Relaxed surfaces of Mo2Nb3Si3C (P63/mcm)

Miller indices refer to the conventional cell with roughly a = 7.4 Å, c = 5.2 Å. A slab's termination, or an adsorbate's site, needn't be the most stable one. Unless it was free, the lattice is the bulk crystal's, which may come from another functional.

A (10-10) slab (4 C, 8 Mo, 12 Nb and 12 Si atoms), relaxed in r2SCAN:
36
Lattice="5.2252 0 0 0 7.4676 0 0 0 26.5397" pbc="T T F"
Si 1.306 2.119 7.393
Si 3.919 5.349 7.393
Mo 0 0 7.973
Mo 2.613 0 7.973
Nb 3.919 2.806 8.454
Nb 1.306 4.662 8.454
C 0 3.734 9.991
C 2.613 3.734 9.991
Si 3.919 0.655 10.054
Nb 1.306 1.99 10.061
Nb 3.919 5.478 10.061
Si 1.306 6.812 10.054
Nb 3.919 2.84 11.527
Nb 1.306 4.627 11.527
Mo 0 0 12.204
Mo 2.613 0 12.204
Si 1.306 2.207 12.687
Si 3.919 5.261 12.687
Si 3.919 1.527 13.853
Si 1.306 5.941 13.853
Mo 0 3.734 14.335
Mo 2.613 3.734 14.335
Nb 1.306 0.893 15.012
Nb 3.919 6.574 15.012
C 0 0 16.549
C 2.613 0 16.549
Nb 3.919 1.744 16.479
Si 1.306 3.078 16.485
Si 3.919 4.389 16.485
Nb 1.306 5.724 16.479
Nb 1.306 0.928 18.086
Nb 3.919 6.539 18.086
Mo 0 3.734 18.566
Mo 2.613 3.734 18.566
Si 3.919 1.615 19.146
Si 1.306 5.852 19.146

A (11-20) slab (6 C, 12 Mo, 18 Nb and 18 Si atoms), relaxed in r2SCAN:
54
Lattice="5.2252 0 0 0 12.9343 0 0 0 25.7755" pbc="T T F"
Nb 3.919 0 7.55
Si 3.919 2.625 7.673
Si 3.919 10.309 7.673
Nb 1.306 1.673 8.358
Nb 1.306 11.261 8.358
Si 3.919 6.467 8.504
C 0.032 0 9.096
C 2.581 0 9.096
Mo 0.013 4.289 9.174
Mo 2.599 4.289 9.174
Mo 0.013 8.645 9.174
Mo 2.599 8.645 9.174
Si 1.306 6.467 9.505
Nb 3.919 1.518 10.087
Nb 3.919 11.416 10.087
Si 1.306 2.654 10.719
Si 1.306 10.28 10.719
Nb 1.306 0 10.875
Nb 3.919 6.467 11.146
Si 3.919 3.823 11.347
Si 3.919 9.112 11.347
Nb 1.306 4.928 11.999
Nb 1.306 8.006 11.999
Si 3.919 0 12.225
Mo 0 2.157 12.888
Mo 2.613 2.157 12.888
C 0 6.467 12.888
C 2.613 6.467 12.888
Mo 0 10.778 12.888
Mo 2.613 10.778 12.888
Si 1.306 0 13.55
Nb 3.919 4.928 13.777
Nb 3.919 8.006 13.777
Si 1.306 3.823 14.428
Si 1.306 9.112 14.428
Nb 1.306 6.467 14.629
Nb 3.919 0 14.9
Si 3.919 2.654 15.057
Si 3.919 10.28 15.057
Nb 1.306 1.518 15.688
Nb 1.306 11.416 15.688
Si 3.919 6.467 16.27
Mo 2.626 4.289 16.602
Mo 5.212 4.289 16.602
Mo 2.626 8.645 16.602
Mo 5.212 8.645 16.602
C 2.644 0 16.679
C 5.194 0 16.679
Si 1.306 6.467 17.271
Nb 3.919 1.673 17.418
Nb 3.919 11.261 17.418
Si 1.306 2.625 18.102
Si 1.306 10.309 18.102
Nb 1.306 0 18.225

A (11-22) slab (10 C, 20 Mo, 30 Nb and 30 Si atoms), relaxed in r2SCAN:
90
Lattice="9.1142 0 0 0 12.9343 0 0 0 24.7055" pbc="T T F"
Si 6.467 0 7.525
C 3.097 0 7.854
Nb 1.681 1.565 7.9
Si 5.572 3.838 7.874
Si 5.572 9.096 7.874
Nb 1.681 11.37 7.9
C 7.598 6.467 8.007
Mo 7.534 2.201 8.14
Si 0.441 3.827 8.108
Si 0.441 9.108 8.108
Mo 7.534 10.733 8.14
Mo 3.008 4.204 8.153
Nb 5.577 6.467 8.228
Mo 3.008 8.73 8.153
Si 8.778 0 8.32
Nb 0.581 6.467 8.277
Nb 4.545 1.488 8.616
Nb 4.545 11.446 8.616
Si 3.158 6.467 9.387
Nb 7.599 4.904 9.598
Nb 7.599 8.03 9.598
Si 2.547 2.633 10.096
Si 2.547 10.301 10.096
Nb 2.348 0 10.232
C 4.526 0 10.188
Mo 9.055 2.137 10.177
Mo 4.475 4.325 10.196
C 9.061 6.467 10.242
Mo 4.475 8.61 10.196
Mo 9.055 10.797 10.177
Nb 6.792 0 10.317
Si 6.479 2.66 10.397
Si 6.479 10.275 10.397
Nb 1.418 4.908 10.805
Nb 1.418 8.027 10.805
Si 5.822 6.467 10.913
Si 0.123 0 11.649
Nb 4.533 1.54 11.764
Nb 4.533 11.394 11.764
Si 8.542 3.809 12.142
Si 8.542 9.125 12.142
Nb 8.364 6.467 12.292
C 5.991 0 12.353
Mo 1.434 2.141 12.353
Mo 5.991 4.328 12.353
C 1.434 6.467 12.353
Nb 3.619 6.467 12.413
Mo 5.991 8.606 12.353
Mo 1.434 10.793 12.353
Si 3.44 3.809 12.564
Si 3.44 9.125 12.564
Nb 7.45 1.54 12.942
Nb 7.45 11.394 12.942
Si 2.745 0 13.056
Si 6.16 6.467 13.793
Nb 1.451 4.908 13.901
Nb 1.451 8.027 13.901
Si 5.503 2.66 14.308
Si 5.503 10.275 14.308
Nb 5.19 0 14.389
Nb 0.52 0 14.473
C 7.457 0 14.517
Mo 2.927 2.137 14.528
Mo 7.507 4.325 14.509
C 2.921 6.467 14.463
Mo 7.507 8.61 14.509
Mo 2.927 10.797 14.528
Si 0.321 2.633 14.609
Si 0.321 10.301 14.609
Nb 4.384 4.904 15.107
Nb 4.384 8.03 15.107
Si 8.825 6.467 15.319
Nb 7.438 1.488 16.089
Nb 7.438 11.446 16.089
Si 3.204 0 16.385
Nb 2.287 6.467 16.429
Nb 6.406 6.467 16.477
Mo 4.448 2.201 16.565
Si 2.428 3.827 16.597
Mo 8.974 4.204 16.553
Mo 8.974 8.73 16.553
Si 2.428 9.108 16.597
Mo 4.448 10.733 16.565
C 4.384 6.467 16.698
Nb 1.188 1.565 16.805
Si 6.411 3.838 16.831
Si 6.411 9.096 16.831
Nb 1.188 11.37 16.805
C 8.886 0 16.851
Si 5.516 0 17.18

A (10-11) slab (12 C, 24 Mo, 36 Nb and 36 Si atoms), relaxed in r2SCAN:
108
Lattice="9.1142 0 0 2.9956 13.6244 0 0 0 27.0852" pbc="T T F"
C 1.543 0.975 7.36
Nb 3.645 0.746 7.721
Nb 8.653 0.771 7.679
Si 11.585 11.797 8.08
Si 5.723 5.041 8.215
Mo 3.147 5.239 8.292
Si 6.471 11.852 8.324
Mo 9.031 12.277 8.258
Si 9.643 5.077 8.523
Si 6.211 1.209 8.559
Nb 1.59 2.707 8.641
Mo 7.587 3.384 8.806
Si 3.38 7.95 8.798
Nb 7.683 9.627 8.815
Mo 4.431 10.298 8.827
C 9.096 8.177 9.269
Nb 4.509 13.328 9.325
C 3.033 1.367 9.54
Nb 4.571 3.044 9.542
Nb 10.574 9.786 9.528
Nb 7.706 6.57 9.569
Si 5.718 8.29 9.793
Si 8.884 1.576 10.179
Mo 4.488 6.089 10.19
Mo 10.498 12.958 10.151
Nb 10.553 6.918 10.365
Nb 4.502 0.072 10.547
Si 2.497 4.47 10.569
Si 8.591 11.299 10.577
Mo 9.033 4.057 10.836
Si 6.504 4.599 10.849
Mo 5.972 10.846 10.776
Si 3.405 11.425 10.836
Nb 2.343 1.997 11.479
C 4.536 2 11.523
Nb 8.387 8.838 11.5
C 10.572 8.813 11.466
Nb 6.711 2.038 11.583
Nb 3.681 8.834 11.557
Si 8.573 6.263 12.143
Mo 6.017 6.804 12.18
Si 5.493 13.059 12.154
Mo 12.069 13.599 12.182
Nb 4.526 3.961 12.528
Si 3.442 6.366 12.538
Nb 10.574 10.776 12.499
Si 9.5 13.191 12.547
Si 9.242 2.472 12.895
Mo 1.425 4.747 12.883
Si 6.182 9.29 12.869
Mo 7.474 11.536 12.86
Nb 10.584 7.861 13.445
Nb 4.531 1.06 13.51
C 2.926 9.494 13.525
C 5.998 2.699 13.56
Nb 7.454 4.333 13.64
Nb 4.393 11.133 13.575
Mo 1.449 0.658 14.226
Si 2.741 2.904 14.216
Mo 7.498 7.447 14.202
Si 8.795 9.722 14.19
Si 5.481 5.828 14.547
Si 11.533 12.627 14.538
Nb 7.464 1.417 14.587
Nb 4.397 8.232 14.557
Mo 2.906 5.389 14.905
Si 9.464 5.93 14.942
Mo 8.964 12.219 14.903
Si 6.426 12.759 14.931
Nb 5.242 3.359 15.529
Nb 11.327 10.155 15.502
C 7.466 3.38 15.619
Nb 9.651 3.355 15.585
C 4.387 10.193 15.562
Nb 6.58 10.196 15.606
Si 5.518 0.769 16.249
Si 2.419 7.594 16.236
Mo 9.005 8.137 16.249
Mo 2.952 1.347 16.309
Si 0.332 0.894 16.508
Si 6.426 7.724 16.516
Nb 4.421 12.122 16.538
Nb 7.484 5.275 16.72
Mo 4.436 6.104 16.895
Si 9.153 10.618 16.906
Mo 10.536 12.86 16.934
Si 3.205 3.903 17.292
Nb 10.331 5.624 17.516
Nb 4.352 9.149 17.543
C 5.89 10.827 17.545
Nb 7.464 2.407 17.557
C 8.941 4.017 17.816
Nb 7.41 12.489 17.76
Mo 4.492 1.895 18.258
Nb 1.24 2.567 18.271
Si 5.543 4.243 18.287
Mo 10.45 8.809 18.279
Nb 7.334 9.486 18.444
Si 2.712 10.985 18.526
Si 8.395 7.117 18.562
Si 2.452 0.341 18.762
Mo 5.776 6.954 18.793
Mo 12.002 13.54 18.827
Si 3.2 7.152 18.87
Si 6.452 0.396 19.005
Nb 5.278 11.448 19.364
Nb 9.384 11.422 19.406
C 7.38 11.219 19.725

A (0001) slab (8 C, 16 Mo, 24 Nb and 24 Si atoms), relaxed in r2SCAN:
72
Lattice="7.4676 0 0 0 12.9343 0 0 0 25.2304" pbc="T T F"
C 3.676 6.478 7.608
Mo 3.735 2.111 7.723
Mo 7.451 8.645 7.719
Si 4.53 12.846 8.498
Si 1.465 2.645 8.587
Si 5.255 3.844 8.638
Si 1.572 10.353 8.583
Nb 2.865 4.948 8.706
Si 0.623 6.443 8.696
Nb 5.432 6.506 8.701
Nb 2.799 7.961 8.715
Si 5.219 9.117 8.673
Nb 1.939 0.015 8.974
Nb 6.528 1.597 8.965
Nb 6.59 11.308 8.959
Mo 7.442 4.3 9.803
Mo 3.747 10.796 9.796
C 0.045 0.002 9.951
Mo 3.727 2.155 10.076
C 3.705 6.463 10.066
Mo 0.001 8.621 10.079
Nb 0.897 1.551 11.321
Si 5.928 2.674 11.341
Si 2.188 3.81 11.282
Nb 4.598 4.942 11.331
Nb 1.959 6.468 11.337
Si 6.795 6.461 11.268
Nb 4.612 7.983 11.329
Si 2.201 9.128 11.287
Si 5.928 10.261 11.342
Nb 0.909 11.39 11.318
Nb 5.7 12.93 11.303
Si 3.096 12.929 11.371
Mo 7.459 4.327 12.47
Mo 3.742 10.763 12.468
C 0 12.932 12.576
C 3.733 6.469 12.655
Mo 3.742 2.14 12.76
Mo 7.459 8.639 12.762
Nb 1.775 0 13.893
Nb 6.604 1.525 13.899
Si 1.546 2.657 13.948
Si 5.273 3.793 13.889
Nb 2.837 4.916 13.91
Si 0.638 6.473 13.859
Nb 5.501 6.471 13.927
Nb 2.825 8.012 13.912
Si 5.274 9.14 13.889
Si 1.533 10.273 13.943
Nb 6.589 11.418 13.901
Si 4.406 0.006 13.963
C 0.029 0.004 15.165
Mo 0.007 4.312 15.154
Mo 3.733 10.781 15.151
C 3.689 6.465 15.28
Mo 3.76 2.167 15.427
Mo 7.454 8.605 15.434
Nb 4.674 4.87 16.265
Nb 1.794 6.452 16.257
Nb 4.611 8.093 16.271
Si 3.11 0.024 16.534
Nb 0.869 1.519 16.525
Nb 0.935 11.44 16.515
Nb 5.769 12.896 16.529
Si 5.946 2.623 16.593
Si 2.268 3.822 16.644
Si 2.162 9.049 16.648
Si 5.982 10.284 16.557
Si 6.671 6.556 16.732
Mo 7.466 4.356 17.507
Mo 3.75 10.756 17.511
C 0.057 12.923 17.622

A (21-30) slab (10 C, 20 Mo, 30 Nb and 30 Si atoms), relaxed in r2SCAN:
90
Lattice="5.2252 0 0 0 19.7575 0 0 0 28.5582" pbc="T T F"
Si 3.919 16.454 7.468
Nb 3.919 13.83 7.85
Nb 1.306 15.63 8.332
Si 3.919 11.28 8.461
Mo 0.005 18.326 8.683
Mo 2.608 18.326 8.683
Si 1.306 0.755 8.787
Nb 1.306 12.352 8.958
C 0.031 14.122 9.373
C 2.582 14.122 9.373
Si 3.919 3.755 9.837
Nb 3.919 1.035 10.017
Si 3.919 7.665 9.98
Nb 3.919 15.778 10.064
Mo 0.015 9.928 10.244
Mo 2.598 9.928 10.244
Si 1.306 17.029 10.47
Nb 1.306 2.793 10.611
Nb 3.919 12.812 10.633
Si 3.919 18.262 10.866
Mo 0.008 5.624 10.996
Mo 2.604 5.624 10.996
Si 1.306 7.836 10.963
Nb 1.306 14.457 11.123
Nb 1.306 19.509 11.279
Si 1.306 11.822 11.465
C 0.001 1.424 11.768
C 2.612 1.424 11.768
Si 3.919 10.784 12.294
Nb 3.919 3.054 12.379
Si 3.919 14.693 12.457
Nb 3.919 8.142 12.569
Mo 0.001 16.933 12.69
Mo 2.611 16.933 12.69
Si 1.306 4.303 12.797
Nb 3.919 0.082 12.944
Nb 1.306 9.818 13.132
Si 3.919 5.573 13.217
Nb 1.306 1.761 13.505
Mo 0.002 12.702 13.516
Mo 2.61 12.702 13.516
Nb 1.306 6.79 13.673
Si 1.306 14.948 13.763
Si 1.306 18.86 13.831
C 0 8.467 14.279
C 2.613 8.467 14.279
Si 3.919 17.832 14.727
Si 3.919 1.987 14.796
Nb 3.919 10.145 14.885
Mo 2.615 4.233 15.042
Mo 5.223 4.233 15.042
Nb 3.919 15.174 15.053
Si 1.306 11.362 15.341
Nb 3.919 7.117 15.426
Nb 1.306 16.853 15.615
Si 3.919 12.632 15.762
Mo 2.614 0.002 15.868
Mo 5.224 0.002 15.868
Nb 1.306 8.793 15.989
Si 1.306 2.242 16.101
Nb 1.306 13.881 16.179
Si 1.306 6.151 16.264
C 2.613 15.511 16.79
C 5.225 15.511 16.79
Si 3.919 5.113 17.093
Nb 3.919 17.184 17.279
Nb 3.919 2.478 17.435
Si 3.919 9.099 17.596
Mo 2.621 11.311 17.563
Mo 5.217 11.311 17.563
Si 1.306 18.431 17.692
Nb 1.306 4.123 17.925
Nb 3.919 14.142 17.947
Si 3.919 19.664 18.088
Mo 2.627 7.007 18.314
Mo 5.21 7.007 18.314
Nb 1.306 1.157 18.495
Nb 1.306 15.9 18.542
Si 1.306 9.27 18.578
Si 1.306 13.18 18.721
C 2.643 2.813 19.185
C 5.195 2.813 19.185
Nb 3.919 4.583 19.6
Si 3.919 16.18 19.771
Mo 2.617 18.367 19.875
Mo 5.22 18.367 19.875
Si 1.306 5.655 20.097
Nb 3.919 1.305 20.227
Nb 1.306 3.105 20.708
Si 1.306 0.481 21.091

A (10-12) slab (10 C, 20 Mo, 30 Nb and 30 Si atoms), relaxed in r2SCAN with the first 36 atoms held:
90
Lattice="7.4676 0 0 0 13.9499 0 0 0 26.7235" pbc="T T F"
Si 5.262 5.989 11.207
Si 5.94 12.964 11.207
C 0 1.957 11.427
C 3.734 8.932 11.427
Si 1.528 4.9 11.647
Si 2.206 11.875 11.647
Nb 6.586 3.863 12.066
Nb 4.616 10.838 12.066
Mo 0 6.933 12.235
Mo 3.734 13.908 12.235
Nb 1.764 2.447 12.639
Si 4.412 2.447 12.639
Nb 1.97 9.421 12.639
Si 6.789 9.421 12.639
Mo 3.734 4.935 13.042
Mo 0 11.91 13.042
Nb 6.586 1.03 13.211
Nb 4.616 8.005 13.211
Si 2.206 6.968 13.63
Si 1.528 13.943 13.63
C 0 2.936 13.85
C 3.734 9.911 13.85
Si 5.94 5.879 14.07
Si 5.262 12.854 14.07
Nb 0.882 4.842 14.489
Nb 2.852 11.816 14.489
Mo 3.734 0.937 14.657
Mo 0 7.912 14.657
Si 3.056 3.425 15.061
Nb 5.704 3.425 15.061
Si 0.678 10.4 15.061
Nb 5.498 10.4 15.061
Mo 3.734 5.913 15.465
Mo 0 12.888 15.465
Nb 0.882 2.009 15.633
Nb 2.852 8.984 15.633
Mo 7.374 5.146 7.547
Mo 3.827 12.121 7.547
Si 4.527 0.555 7.757
Si 6.675 7.53 7.757
Nb 1.911 0.566 8.176
Nb 1.823 7.541 8.176
Mo 3.641 2.906 8.306
Mo 0.093 9.881 8.306
Si 2.252 4.988 8.366
Si 1.482 11.962 8.366
Nb 4.615 6.145 8.643
Nb 6.587 13.12 8.643
C 0.023 1.082 8.85
C 3.71 8.057 8.85
Si 5.893 3.849 9.03
Si 5.308 10.824 9.03
Nb 0.865 2.952 9.634
Nb 2.869 9.927 9.634
Mo 0.004 5.937 9.788
Mo 3.73 12.912 9.788
Nb 5.732 1.498 10.171
Nb 5.469 8.473 10.171
Si 3.063 1.482 10.319
Si 0.671 8.457 10.319
Mo 3.708 3.968 10.559
Mo 0.025 10.943 10.559
Nb 0.91 0.063 10.855
Nb 2.823 7.038 10.855
Si 5.927 0.968 16.089
Si 5.275 7.943 16.089
C 0.003 3.921 16.25
C 3.731 10.896 16.25
Si 1.5 6.878 16.454
Si 2.234 13.853 16.454
Nb 6.545 5.791 16.917
Nb 4.657 12.766 16.917
Mo 3.767 1.998 17.192
Mo 7.435 8.973 17.192
Nb 1.787 4.363 17.422
Nb 1.947 11.338 17.422
Si 4.4 4.406 17.519
Si 6.802 11.38 17.519
Mo 3.687 6.859 17.872
Mo 0.047 13.833 17.872
Nb 6.676 2.986 17.967
Nb 4.525 9.961 17.967
Si 1.551 1.805 18.325
Si 2.183 8.78 18.325
Si 5.317 0.771 18.719
Si 5.884 7.746 18.719
C 0.1 4.759 18.758
C 3.634 11.734 18.758
Nb 0.74 6.632 18.986
Nb 2.994 13.607 18.986
